Relaxed structures from a DFT study of these cases:
- the reaction O-H* + SiMe2(NMe2)2 → O-SiMe2(NMe2)* + HNMe2 (SiMe2(NMe2)2 = bis(dimethylamino)dimethylsilane) on methylated amorphous SiO2 (a model of SiOCH), with 2.8 Si-CH3 and 1.4 OH per nm²
- bis(dimethylamino)dimethylsilane adsorbed on methylated amorphous SiO2 (a model of SiOCH), with 2.8 Si-CH3 and 1.4 OH per nm²

They can include metastable forms and reference structures, such as a clean host or a free molecule. Learned potentials proposed many of the starting structures, and made any amorphous part.

A slab (C10H38N2O56Si30), relaxed in r2SCAN+rVV10 with the first 34 atoms held:
136
Lattice="12.0481 0 0 -0.1842 12.0409 0 0 0 32.5" pbc="T T F"
H 6.495 8.504 6
H 1.397 2.37 6.221
H 5.891 4.253 6.189
H 11.44 11.547 6.236
O 0.269 11.59 6.618
O 0.771 2.226 6.933
O 8.161 3.645 7.092
H 10.634 4.226 7.212
Si 6.606 3.958 7.436
Si 6.571 8.685 7.449
Si 0.771 0.764 7.654
O 7.192 10.182 7.744
H 2.94 4.14 7.884
Si 9.444 3.98 8.027
O 5.941 2.668 8.148
O 7.549 7.546 8.092
O 5.076 8.57 8.086
O 2.237 0.405 8.21
O 6.488 5.182 8.481
O 9.145 0.083 8.704
O 11.695 0.874 8.784
O 9.067 5.368 8.81
O 3.884 10.753 8.875
O 9.703 2.679 8.951
Si 7.654 6.183 8.968
Si 7.948 10.878 9
Si 3.326 0.06 9.346
Si 10.2 1.178 9.301
Si 4.285 9.267 9.312
O 8.806 9.659 9.647
O 2.968 8.441 9.835
O 6.863 11.426 10.101
O 5.329 9.28 10.562
O 2.308 11.819 10.685
Si 3.015 4.297 9.329
O 3.011 5.893 9.464
O 4.472 1.164 9.661
Si 5.365 2.515 9.67
O 4.384 3.748 9.989
O 1.803 3.594 10.146
O 7.31 6.46 10.518
Si 2.848 7.022 10.576
O 6.53 2.627 10.813
O 10.324 1.09 10.902
Si 9.2 9.486 11.216
O 1.404 6.79 11.281
O 11.724 3.267 11.526
O 10.672 10.039 11.5
O 4.134 7.029 11.58
Si 1.295 3.312 11.66
O 9.021 7.971 11.718
Si 7.091 11.472 11.715
Si 10.46 2.344 11.917
O 9.032 3.166 11.852
Si 4.971 8.396 11.915
Si 7.578 2.414 12.035
Si 7.68 7.091 11.952
Si 2.002 0.292 12.132
O 7.936 0.85 12.057
O 8.165 10.348 12.099
O 1.962 1.926 12.211
O 0.316 11.827 12.343
O 6.409 7.959 12.517
O 1.689 4.572 12.636
Si 1.159 6.117 12.744
O 5.86 11.279 12.746
Si 11.421 10.617 12.811
O 3.982 9.243 12.869
O 8.016 5.97 13.042
O 0.247 9.355 13.321
O 2.74 11.61 13.254
O 10.744 1.842 13.405
O 11.702 6.118 13.356
O 7.077 2.755 13.54
O 1.934 7.173 13.725
H 9.223 3.878 13.758
O 10.403 11.262 13.91
Si 3.357 10.276 13.952
Si 1.134 8.469 14.348
Si 5.962 11.255 14.41
Si 10.345 0.74 14.522
O 9.164 4.273 14.637
Si 8.51 5.771 14.581
H 7.075 9.125 14.681
H 8.276 10.41 14.741
O 8.774 1.003 14.833
O 6.221 0.732 14.943
Si 7.387 1.861 14.91
Si 11.318 6.45 14.942
O 2.266 9.492 14.879
O 4.529 10.713 14.95
O 9.73 6.792 14.975
C 7.27 10.134 15.047
H 6.229 5.498 15.426
O 0.087 7.816 15.399
H 11.443 4.122 15.742
C 7.11 6.064 15.733
H 6.848 7.124 15.718
H 2.231 0.275 15.826
O 11.273 1.018 15.784
H 0.898 5.015 16.043
C 11.855 5.083 16.05
H 7.219 10.119 16.139
C 7.245 2.771 16.499
H 6.351 3.394 16.53
H 11.383 0.407 16.593
H 3.436 1.3 16.617
H 1.717 1.755 16.631
H 10.929 9.97 16.58
C 2.412 0.917 16.698
H 8.117 3.383 16.713
H 7.357 5.797 16.761
H 0.591 10.199 16.969
H 11.546 5.279 17.08
H 7.145 2.015 17.282
H 2.988 10.434 17.327
C 11.63 10.218 17.383
H 9.26 11.367 17.657
N 11.339 11.55 17.914
N 2.239 0.198 17.951
H 11.932 2.488 18.066
H 11.553 9.432 18.146
C 3.041 11.189 18.123
H 4.053 11.612 18.095
C 9.979 11.623 18.444
Si 0.776 0.3 18.827
H 9.943 0.597 18.778
C 0.237 2.075 19.014
H 2.911 10.688 19.082
H 9.818 10.932 19.282
H 1.074 2.684 19.36
H 11.479 2.179 19.743
H 0.95 10.426 20.387
C 0.787 11.502 20.482
H -0.119 11.642 21.077
H 1.622 11.918 21.05

A slab (C10H38N2O56Si30), relaxed in r2SCAN+rVV10 with the first 34 atoms held:
136
Lattice="12.0481 0 0 -0.1842 12.0409 0 0 0 32.5" pbc="T T F"
H 6.495 8.504 6
H 1.397 2.37 6.221
H 5.891 4.253 6.189
H 11.44 11.547 6.236
O 0.269 11.59 6.618
O 0.771 2.226 6.933
O 8.161 3.645 7.092
H 10.634 4.226 7.212
Si 6.606 3.958 7.436
Si 6.571 8.685 7.449
Si 0.771 0.764 7.654
O 7.192 10.182 7.744
H 2.94 4.14 7.884
Si 9.444 3.98 8.027
O 5.941 2.668 8.148
O 7.549 7.546 8.092
O 5.076 8.57 8.086
O 2.237 0.405 8.21
O 6.488 5.182 8.481
O 9.145 0.083 8.704
O 11.695 0.874 8.784
O 9.067 5.368 8.81
O 3.884 10.753 8.875
O 9.703 2.679 8.951
Si 7.654 6.183 8.968
Si 7.948 10.878 9
Si 3.326 0.06 9.346
Si 10.2 1.178 9.301
Si 4.285 9.267 9.312
O 8.806 9.659 9.647
O 2.968 8.441 9.835
O 6.863 11.426 10.101
O 5.329 9.28 10.562
O 2.308 11.819 10.685
Si 3.013 4.297 9.329
O 3.009 5.892 9.464
O 4.472 1.164 9.662
Si 5.365 2.516 9.669
O 4.382 3.747 9.988
O 1.802 3.595 10.149
O 7.308 6.462 10.517
Si 2.848 7.022 10.576
O 6.529 2.629 10.813
O 10.322 1.087 10.902
Si 9.198 9.487 11.217
O 1.405 6.79 11.284
O 11.723 3.262 11.53
O 10.668 10.043 11.507
O 4.135 7.028 11.579
Si 1.293 3.312 11.663
O 9.02 7.971 11.719
Si 7.09 11.472 11.714
Si 10.458 2.339 11.919
O 9.032 3.165 11.855
Si 4.97 8.395 11.914
Si 7.576 2.415 12.035
Si 7.678 7.091 11.951
Si 2.002 0.293 12.132
O 7.933 0.85 12.056
O 8.163 10.349 12.1
O 1.964 1.927 12.215
O 0.314 11.831 12.34
O 6.408 7.959 12.517
O 1.683 4.571 12.64
Si 1.156 6.118 12.745
O 5.858 11.279 12.743
Si 11.425 10.619 12.813
O 3.979 9.244 12.864
O 8.012 5.967 13.037
O 0.261 9.358 13.31
O 2.737 11.612 13.259
O 10.739 1.834 13.406
O 11.696 6.126 13.351
O 7.073 2.754 13.541
O 1.931 7.169 13.732
H 9.223 3.877 13.755
Si 3.355 10.274 13.949
O 10.419 11.258 13.928
Si 1.135 8.471 14.347
Si 5.963 11.253 14.407
Si 10.342 0.736 14.53
O 9.167 4.274 14.634
Si 8.506 5.768 14.577
H 7.072 9.122 14.686
H 8.276 10.405 14.734
O 8.768 0.996 14.826
O 6.215 0.73 14.943
Si 7.383 1.857 14.909
Si 11.309 6.462 14.935
O 2.272 9.487 14.879
O 4.53 10.709 14.945
O 9.719 6.797 14.97
C 7.271 10.133 15.045
H 6.235 5.456 15.432
O 0.075 7.831 15.392
H 2.745 1.203 15.544
H 11.451 4.134 15.719
C 7.1 6.051 15.726
H 6.811 7.103 15.687
O 11.245 1.047 15.798
C 11.848 5.096 16.043
H 0.891 5.039 16.057
H 7.223 10.125 16.137
H 1.367 2.119 16.16
C 2.392 1.821 16.379
H 3.021 2.723 16.406
C 7.244 2.765 16.499
H 6.33 3.359 16.545
H 11.561 0.468 16.578
H 8.099 3.404 16.698
H 7.354 5.813 16.759
H 11.747 10.018 16.776
H 1.334 10.65 17.036
H 11.517 5.279 17.068
H 3.982 12.001 17.093
H 7.181 2.006 17.283
C 0.361 10.498 17.504
N 2.472 1.092 17.635
C 3.81 0.605 17.904
H 11.663 2.723 17.926
H 9.862 11.095 17.889
N 11.848 11.785 17.918
H 4.521 1.439 17.995
H 0.479 9.806 18.349
C 10.552 11.606 18.57
Si 1.119 0.894 18.656
H 3.841 0.036 18.833
H 10.301 0.533 18.82
C 0.157 2.48 18.843
H 0.841 3.304 19.059
H 10.625 11.003 19.485
H 11.483 2.429 19.66
H 1.944 11.283 20.235
C 1.671 0.231 20.312
H 2.39 0.895 20.797
H 0.807 0.14 20.976

A slab (C10H38N2O56Si30), relaxed in r2SCAN+rVV10 with the first 34 atoms held:
136
Lattice="12.0481 0 0 -0.1842 12.0409 0 0 0 32.5" pbc="T T F"
H 6.495 8.504 6
H 1.397 2.37 6.221
H 5.891 4.253 6.189
H 11.44 11.547 6.236
O 0.269 11.59 6.618
O 0.771 2.226 6.933
O 8.161 3.645 7.092
H 10.634 4.226 7.212
Si 6.606 3.958 7.436
Si 6.571 8.685 7.449
Si 0.771 0.764 7.654
O 7.192 10.182 7.744
H 2.94 4.14 7.884
Si 9.444 3.98 8.027
O 5.941 2.668 8.148
O 7.549 7.546 8.092
O 5.076 8.57 8.086
O 2.237 0.405 8.21
O 6.488 5.182 8.481
O 9.145 0.083 8.704
O 11.695 0.874 8.784
O 9.067 5.368 8.81
O 3.884 10.753 8.875
O 9.703 2.679 8.951
Si 7.654 6.183 8.968
Si 7.948 10.878 9
Si 3.326 0.06 9.346
Si 10.2 1.178 9.301
Si 4.285 9.267 9.312
O 8.806 9.659 9.647
O 2.968 8.441 9.835
O 6.863 11.426 10.101
O 5.329 9.28 10.562
O 2.308 11.819 10.685
Si 3.014 4.297 9.331
O 3.01 5.892 9.475
O 4.474 1.164 9.665
Si 5.369 2.516 9.672
O 4.382 3.744 9.991
O 1.8 3.594 10.149
O 7.298 6.468 10.514
Si 2.847 7.025 10.583
O 6.539 2.642 10.812
O 10.334 1.082 10.902
Si 9.204 9.476 11.211
O 1.406 6.794 11.293
O 10.691 10.005 11.465
O 11.73 3.252 11.556
O 4.13 7.039 11.591
Si 1.3 3.313 11.665
O 9.01 7.964 11.721
Si 7.099 11.467 11.715
Si 10.477 2.314 11.941
O 9.056 3.15 11.88
Si 4.962 8.41 11.92
O 7.944 0.85 12.026
Si 7.588 2.412 12.033
Si 7.658 7.099 11.952
Si 2.006 0.296 12.13
O 8.187 10.356 12.097
O 1.969 1.929 12.219
O 0.32 11.823 12.319
O 6.402 7.984 12.518
O 1.688 4.575 12.64
Si 1.162 6.123 12.757
Si 11.456 10.58 12.764
O 5.879 11.281 12.759
O 3.973 9.265 12.865
O 7.95 5.97 13.044
O 0.318 9.336 13.246
O 2.734 11.632 13.271
O 10.782 1.776 13.423
O 11.706 6.125 13.363
O 7.097 2.737 13.543
H 9.209 3.934 13.673
O 1.947 7.163 13.745
O 10.438 11.194 13.878
Si 3.352 10.289 13.96
H 3.444 3.957 14.202
Si 1.149 8.474 14.34
H 4.296 2.434 14.432
Si 5.967 11.254 14.427
Si 10.312 0.646 14.49
O 9.207 4.311 14.564
Si 8.508 5.788 14.565
O 8.744 0.891 14.738
H 8.254 10.312 14.711
H 6.984 9.095 14.77
Si 7.413 1.828 14.9
C 4.122 3.421 14.87
H 5.078 3.944 14.864
Si 11.284 6.504 14.931
O 9.699 6.859 14.902
O 2.267 9.503 14.886
O 6.215 0.735 14.96
O 4.522 10.731 14.955
C 7.249 10.109 15.071
H 1.23 2.629 15.433
O 0.062 7.868 15.37
H 6.295 5.428 15.58
H 3.794 5.922 15.66
H 11.308 4.213 15.803
C 7.173 6.033 15.802
H 6.868 7.081 15.802
O 11.047 0.839 15.909
H 11.982 1.069 15.945
H 2.085 1.153 15.929
C 11.738 5.167 16.102
C 1.808 2.166 16.239
H 0.777 5.061 16.173
H 7.249 10.153 16.163
C 7.464 2.717 16.497
Si 3.347 3.2 16.548
H 8.364 3.314 16.607
H 2.574 6.743 16.637
H 6.581 3.331 16.662
C 3.404 6.025 16.672
H 7.515 5.788 16.809
H 3.983 0.457 16.907
H 1.186 2.104 17.137
H 11.368 5.409 17.102
N 2.953 4.75 17.189
H 7.467 1.941 17.267
H 4.19 6.47 17.302
N 4.295 2.371 17.73
C 4.391 0.927 17.8
H 5.44 0.608 17.873
H 1.442 5.525 18.437
C 2.321 4.871 18.486
H 3.863 0.524 18.677
H 4.951 4.106 18.706
C 4.938 3.025 18.848
H 1.996 3.894 18.849
H 5.977 2.689 18.957
H 3.003 5.294 19.238
H 4.427 2.812 19.799

A slab (C10H38N2O56Si30), relaxed in r2SCAN+rVV10 with the first 34 atoms held:
136
Lattice="12.0481 0 0 -0.1842 12.0409 0 0 0 32.5" pbc="T T F"
H 6.495 8.504 6
H 1.397 2.37 6.221
H 5.891 4.253 6.189
H 11.44 11.547 6.236
O 0.269 11.59 6.618
O 0.771 2.226 6.933
O 8.161 3.645 7.092
H 10.634 4.226 7.212
Si 6.606 3.958 7.436
Si 6.571 8.685 7.449
Si 0.771 0.764 7.654
O 7.192 10.182 7.744
H 2.94 4.14 7.884
Si 9.444 3.98 8.027
O 5.941 2.668 8.148
O 7.549 7.546 8.092
O 5.076 8.57 8.086
O 2.237 0.405 8.21
O 6.488 5.182 8.481
O 9.145 0.083 8.704
O 11.695 0.874 8.784
O 9.067 5.368 8.81
O 3.884 10.753 8.875
O 9.703 2.679 8.951
Si 7.654 6.183 8.968
Si 7.948 10.878 9
Si 3.326 0.06 9.346
Si 10.2 1.178 9.301
Si 4.285 9.267 9.312
O 8.806 9.659 9.647
O 2.968 8.441 9.835
O 6.863 11.426 10.101
O 5.329 9.28 10.562
O 2.308 11.819 10.685
Si 3.015 4.297 9.329
O 3.012 5.892 9.463
O 4.472 1.164 9.661
Si 5.366 2.515 9.67
O 4.384 3.747 9.989
O 1.804 3.593 10.146
O 7.31 6.46 10.518
Si 2.849 7.021 10.575
O 6.53 2.627 10.813
O 10.325 1.089 10.902
Si 9.2 9.486 11.216
O 1.404 6.789 11.28
O 11.725 3.266 11.528
O 10.671 10.04 11.501
O 4.134 7.029 11.579
Si 1.296 3.311 11.661
O 9.022 7.97 11.718
Si 7.091 11.471 11.715
Si 10.461 2.343 11.918
O 9.033 3.165 11.854
Si 4.971 8.395 11.915
Si 7.578 2.414 12.035
Si 7.681 7.09 11.952
Si 2.002 0.291 12.132
O 7.936 0.849 12.056
O 8.164 10.347 12.099
O 1.962 1.925 12.212
O 0.316 11.826 12.343
O 6.41 7.958 12.516
O 1.69 4.571 12.636
Si 1.159 6.116 12.743
O 5.86 11.28 12.746
Si 11.421 10.616 12.811
O 3.983 9.242 12.87
O 8.016 5.968 13.04
O 0.247 9.354 13.321
O 2.741 11.609 13.254
O 10.745 1.841 13.406
O 11.703 6.115 13.355
O 7.076 2.754 13.541
O 1.934 7.172 13.725
H 9.224 3.877 13.756
O 10.404 11.261 13.911
Si 3.357 10.275 13.952
Si 1.133 8.467 14.347
Si 5.961 11.255 14.411
Si 10.344 0.738 14.522
O 9.168 4.273 14.635
Si 8.511 5.769 14.58
H 7.079 9.125 14.673
H 8.276 10.413 14.749
O 8.772 1 14.83
O 6.219 0.731 14.945
Si 7.386 1.86 14.91
Si 11.317 6.448 14.941
O 2.266 9.49 14.879
O 9.729 6.792 14.974
C 7.269 10.133 15.047
O 4.528 10.713 14.95
H 6.234 5.48 15.43
O 0.088 7.813 15.398
H 11.458 4.117 15.73
C 7.108 6.06 15.729
H 6.835 7.117 15.699
H 2.222 0.259 15.804
O 11.266 1.018 15.788
C 11.853 5.081 16.049
H 0.897 5.026 16.061
H 7.211 10.109 16.139
C 7.249 2.768 16.5
H 6.348 3.379 16.542
H 11.38 0.407 16.597
H 3.425 1.306 16.571
H 1.702 1.745 16.593
H 10.945 9.973 16.573
C 2.404 0.915 16.666
H 8.115 3.39 16.704
H 7.359 5.811 16.761
H 0.609 10.218 16.946
H 11.525 5.267 17.075
H 7.168 2.01 17.284
H 2.992 10.436 17.326
C 11.653 10.223 17.37
H 9.272 11.353 17.677
N 2.249 0.211 17.93
N 11.353 11.548 17.913
H 11.92 2.484 18.048
H 11.592 9.431 18.128
C 3.057 11.207 18.105
H 4.067 11.633 18.051
C 9.999 11.602 18.459
Si 0.791 0.311 18.814
H 9.958 0.568 18.814
C 0.242 2.083 18.994
H 2.944 10.726 19.076
H 1.08 2.702 19.322
H 9.855 10.896 19.288
H 11.495 2.187 19.736
H 0.99 10.449 20.384
C 0.818 11.523 20.474
H 1.653 11.95 21.033
H -0.085 11.66 21.074

A slab (C10H38N2O56Si30), relaxed in r2SCAN+rVV10 with the first 34 atoms held:
136
Lattice="12.0481 0 0 -0.1842 12.0409 0 0 0 32.5" pbc="T T F"
H 6.495 8.504 6
H 1.397 2.37 6.221
H 5.891 4.253 6.189
H 11.44 11.547 6.236
O 0.269 11.59 6.618
O 0.771 2.226 6.933
O 8.161 3.645 7.092
H 10.634 4.226 7.212
Si 6.606 3.958 7.436
Si 6.571 8.685 7.449
Si 0.771 0.764 7.654
O 7.192 10.182 7.744
H 2.94 4.14 7.884
Si 9.444 3.98 8.027
O 5.941 2.668 8.148
O 7.549 7.546 8.092
O 5.076 8.57 8.086
O 2.237 0.405 8.21
O 6.488 5.182 8.481
O 9.145 0.083 8.704
O 11.695 0.874 8.784
O 9.067 5.368 8.81
O 3.884 10.753 8.875
O 9.703 2.679 8.951
Si 7.654 6.183 8.968
Si 7.948 10.878 9
Si 3.326 0.06 9.346
Si 10.2 1.178 9.301
Si 4.285 9.267 9.312
O 8.806 9.659 9.647
O 2.968 8.441 9.835
O 6.863 11.426 10.101
O 5.329 9.28 10.562
O 2.308 11.819 10.685
Si 3.015 4.299 9.331
O 3.017 5.894 9.465
O 4.474 1.163 9.662
Si 5.367 2.514 9.67
O 4.382 3.743 9.991
O 1.799 3.606 10.152
O 7.3 6.469 10.512
Si 2.854 7.022 10.58
O 6.537 2.626 10.81
O 10.325 1.088 10.905
Si 9.206 9.48 11.211
O 1.416 6.788 11.294
O 11.728 3.26 11.549
O 10.687 10.021 11.477
O 4.141 7.03 11.581
Si 1.301 3.315 11.668
O 9.019 7.967 11.716
Si 7.094 11.465 11.714
Si 10.468 2.332 11.932
O 9.04 3.153 11.876
Si 7.672 7.094 11.946
Si 4.97 8.401 11.918
Si 7.576 2.412 12.04
Si 2.006 0.292 12.134
O 7.929 0.846 12.07
O 8.182 10.353 12.094
O 1.968 1.926 12.204
O 0.317 11.827 12.341
O 6.411 7.97 12.518
O 1.692 4.57 12.651
O 5.864 11.256 12.742
Si 1.167 6.119 12.758
Si 11.434 10.599 12.787
O 3.976 9.242 12.871
O 7.993 5.956 13.019
O 0.269 9.349 13.299
O 2.742 11.61 13.255
O 10.764 1.814 13.422
O 11.705 6.126 13.355
O 7.066 2.764 13.54
H 9.202 3.895 13.727
O 1.937 7.171 13.747
O 10.388 11.232 13.871
Si 3.354 10.276 13.957
Si 1.136 8.475 14.356
Si 5.967 11.243 14.407
Si 10.319 0.684 14.494
O 9.168 4.286 14.611
Si 8.501 5.78 14.557
H 7.06 9.113 14.726
H 8.278 10.379 14.721
O 8.782 1.034 14.847
O 6.227 0.726 14.92
Si 7.372 1.871 14.911
Si 11.29 6.484 14.928
O 9.702 6.83 14.921
O 2.266 9.498 14.886
O 4.532 10.713 14.947
H 3.346 2.189 15.034
H 1.672 2.757 15.054
C 7.275 10.131 15.055
O 0.065 7.841 15.391
H 6.274 5.386 15.451
H 2.051 1.121 15.573
C 2.408 2.154 15.593
H 6.75 7.075 15.635
H 11.332 4.174 15.698
C 7.102 6.044 15.712
O 11.258 0.727 15.811
H 4.123 4.45 15.795
H 0.792 5.007 16.132
C 11.754 5.112 16.056
H 3.404 6.035 16.105
H 7.249 10.151 16.147
H 11.267 1.516 16.357
C 7.218 2.761 16.506
H 6.22 3.188 16.631
C 3.781 5.121 16.586
H 7.974 3.525 16.657
H 3.95 0.301 16.842
H 7.375 5.862 16.752
H 11.375 5.303 17.063
H 4.655 5.405 17.192
H 7.333 2.001 17.284
Si 2.59 2.77 17.343
N 2.752 4.486 17.38
H 5.416 0.492 17.794
C 4.33 0.65 17.801
N 4.025 2.054 17.999
H 0.174 2.893 17.982
H 1.802 6.268 17.965
H 0.842 1.264 18.206
C 1.05 2.331 18.322
C 2.233 5.36 18.408
H 3.912 0.012 18.595
H 1.45 4.864 18.981
H 3.016 5.685 19.111
C 4.566 2.564 19.241
H 5.659 2.456 19.256
H 4.335 3.626 19.348
H 1.163 2.523 19.391
H 4.175 2.037 20.126

A slab (C10H38N2O56Si30), relaxed in r2SCAN+rVV10 with the first 34 atoms held:
136
Lattice="12.0481 0 0 -0.1842 12.0409 0 0 0 32.5" pbc="T T F"
H 6.495 8.504 6
H 1.397 2.37 6.221
H 5.891 4.253 6.189
H 11.44 11.547 6.236
O 0.269 11.59 6.618
O 0.771 2.226 6.933
O 8.161 3.645 7.092
H 10.634 4.226 7.212
Si 6.606 3.958 7.436
Si 6.571 8.685 7.449
Si 0.771 0.764 7.654
O 7.192 10.182 7.744
H 2.94 4.14 7.884
Si 9.444 3.98 8.027
O 5.941 2.668 8.148
O 7.549 7.546 8.092
O 5.076 8.57 8.086
O 2.237 0.405 8.21
O 6.488 5.182 8.481
O 9.145 0.083 8.704
O 11.695 0.874 8.784
O 9.067 5.368 8.81
O 3.884 10.753 8.875
O 9.703 2.679 8.951
Si 7.654 6.183 8.968
Si 7.948 10.878 9
Si 3.326 0.06 9.346
Si 10.2 1.178 9.301
Si 4.285 9.267 9.312
O 8.806 9.659 9.647
O 2.968 8.441 9.835
O 6.863 11.426 10.101
O 5.329 9.28 10.562
O 2.308 11.819 10.685
Si 3.015 4.299 9.33
O 3.014 5.894 9.465
O 4.473 1.163 9.663
Si 5.367 2.515 9.67
O 4.382 3.745 9.99
O 1.802 3.601 10.152
O 7.301 6.47 10.513
Si 2.853 7.022 10.579
O 6.537 2.631 10.808
O 10.327 1.088 10.904
Si 9.202 9.484 11.213
O 1.415 6.786 11.293
O 11.73 3.26 11.548
O 10.679 10.032 11.489
O 4.141 7.029 11.58
Si 1.302 3.315 11.669
O 9.019 7.969 11.716
Si 7.091 11.467 11.715
Si 10.47 2.33 11.932
O 9.041 3.152 11.878
Si 7.673 7.095 11.947
Si 4.971 8.4 11.917
Si 7.575 2.413 12.039
Si 2.008 0.291 12.133
O 7.93 0.848 12.059
O 8.176 10.353 12.098
O 1.969 1.925 12.211
O 0.32 11.825 12.345
O 6.411 7.971 12.518
O 1.696 4.569 12.65
O 5.862 11.267 12.745
Si 1.167 6.117 12.758
Si 11.432 10.603 12.797
O 3.974 9.241 12.868
O 7.995 5.959 13.021
O 0.263 9.346 13.304
O 2.742 11.611 13.257
O 10.769 1.81 13.419
O 11.707 6.122 13.357
O 7.061 2.759 13.538
H 9.202 3.897 13.709
O 1.94 7.171 13.743
O 10.415 11.247 13.902
Si 3.352 10.272 13.955
Si 1.132 8.469 14.357
Si 5.959 11.253 14.412
Si 10.304 0.705 14.51
O 9.167 4.278 14.596
Si 8.505 5.773 14.558
H 7.045 9.121 14.733
H 8.269 10.383 14.726
O 8.753 0.998 14.816
O 6.203 0.737 14.927
Si 7.366 1.867 14.911
Si 11.296 6.466 14.936
O 9.709 6.816 14.929
O 2.259 9.501 14.884
O 4.526 10.711 14.949
H 3.21 2.032 15.082
C 7.265 10.139 15.06
H 1.499 2.428 15.242
H 6.265 5.397 15.425
O 0.071 7.828 15.395
C 2.338 1.924 15.732
H 11.31 4.154 15.735
C 7.102 6.034 15.711
H 6.769 7.072 15.657
H 2.128 0.849 15.776
H 4.126 4.241 15.781
H 0.008 0.915 15.899
O 11.095 0.914 15.905
H 3.409 5.84 16.025
H 0.804 4.958 16.09
C 11.767 5.091 16.054
H 7.24 10.161 16.152
C 7.257 2.757 16.507
C 3.787 4.947 16.543
H 6.287 3.238 16.64
H 8.059 3.473 16.656
H 7.364 5.82 16.748
H 4.028 0.169 16.956
H 4.664 5.255 17.133
H 11.436 5.303 17.075
H 7.336 1.986 17.279
Si 2.614 2.636 17.441
N 2.76 4.351 17.371
H 5.512 0.427 17.858
C 4.424 0.567 17.888
H 1.851 6.172 17.892
N 4.101 1.972 18.034
H 0.22 2.684 18.16
C 2.26 5.271 18.368
H 0.985 1.141 18.522
C 1.143 2.223 18.518
H 3.856 11.997 18.721
H 1.464 4.814 18.954
H 3.048 5.602 19.062
H 5.774 2.444 19.213
C 4.682 2.545 19.231
H 4.447 3.609 19.295
H 1.296 2.525 19.557
H 4.326 2.06 20.154

A slab (C4H20O56Si29), relaxed in r2SCAN+rVV10 with the first 34 atoms held:
109
Lattice="12.0481 0 0 -0.1842 12.0409 0 0 0 32.5" pbc="T T F"
H 6.495 8.504 6
H 1.397 2.37 6.221
H 5.891 4.253 6.189
H 11.44 11.547 6.236
O 0.269 11.59 6.618
O 0.771 2.226 6.933
O 8.161 3.645 7.092
H 10.634 4.226 7.212
Si 6.606 3.958 7.436
Si 6.571 8.685 7.449
Si 0.771 0.764 7.654
O 7.192 10.182 7.744
H 2.94 4.14 7.884
Si 9.444 3.98 8.027
O 5.941 2.668 8.148
O 7.549 7.546 8.092
O 5.076 8.57 8.086
O 2.237 0.405 8.21
O 6.488 5.182 8.481
O 9.145 0.083 8.704
O 11.695 0.874 8.784
O 9.067 5.368 8.81
O 3.884 10.753 8.875
O 9.703 2.679 8.951
Si 7.654 6.183 8.968
Si 7.948 10.878 9
Si 3.326 0.06 9.346
Si 10.2 1.178 9.301
Si 4.285 9.267 9.312
O 8.806 9.659 9.647
O 2.968 8.441 9.835
O 6.863 11.426 10.101
O 5.329 9.28 10.562
O 2.308 11.819 10.685
Si 3.015 4.297 9.332
O 3.008 5.892 9.471
O 4.473 1.164 9.663
Si 5.367 2.515 9.671
O 4.384 3.746 9.99
O 1.802 3.595 10.152
O 7.305 6.466 10.515
Si 2.849 7.024 10.582
O 6.537 2.627 10.811
O 10.325 1.084 10.903
Si 9.202 9.48 11.211
O 1.408 6.795 11.294
O 11.727 3.257 11.545
O 10.682 10.027 11.472
O 4.136 7.033 11.583
Si 1.298 3.316 11.668
O 9.018 7.968 11.72
Si 7.093 11.466 11.715
Si 10.469 2.327 11.931
O 9.043 3.151 11.876
Si 4.968 8.403 11.919
Si 7.578 2.411 12.04
Si 7.673 7.092 11.952
Si 2.008 0.295 12.131
O 7.932 0.846 12.064
O 8.181 10.354 12.096
O 1.965 1.929 12.218
O 0.319 11.829 12.334
O 6.408 7.968 12.518
O 1.687 4.575 12.644
O 5.864 11.261 12.744
Si 1.159 6.122 12.757
Si 11.439 10.598 12.776
O 3.971 9.25 12.866
O 7.998 5.963 13.034
O 0.28 9.347 13.275
O 2.737 11.623 13.265
O 10.768 1.801 13.416
O 11.699 6.128 13.359
O 7.071 2.758 13.541
H 9.215 3.892 13.733
O 1.935 7.171 13.745
O 10.419 11.23 13.887
Si 3.353 10.282 13.957
Si 1.134 8.477 14.345
Si 5.965 11.244 14.411
Si 10.315 0.687 14.502
O 9.172 4.278 14.618
Si 8.501 5.77 14.574
H 7.054 9.109 14.714
H 8.275 10.373 14.722
O 8.777 1.013 14.836
O 6.227 0.725 14.928
Si 7.378 1.865 14.912
Si 11.298 6.482 14.939
O 2.254 9.511 14.88
O 4.529 10.713 14.949
O 9.707 6.809 14.954
C 7.27 10.123 15.052
H 6.239 5.435 15.44
O 0.056 7.859 15.38
C 7.098 6.043 15.726
H 6.796 7.092 15.681
H 11.422 4.172 15.776
O 11.139 0.863 15.884
H 12.001 0.452 15.966
H 0.877 5.068 16.07
C 11.834 5.136 16.07
H 7.243 10.135 16.144
C 7.238 2.766 16.501
H 6.306 3.328 16.562
H 8.075 3.432 16.688
H 7.36 5.818 16.76
H 11.522 5.349 17.096
H 7.216 2.006 17.286
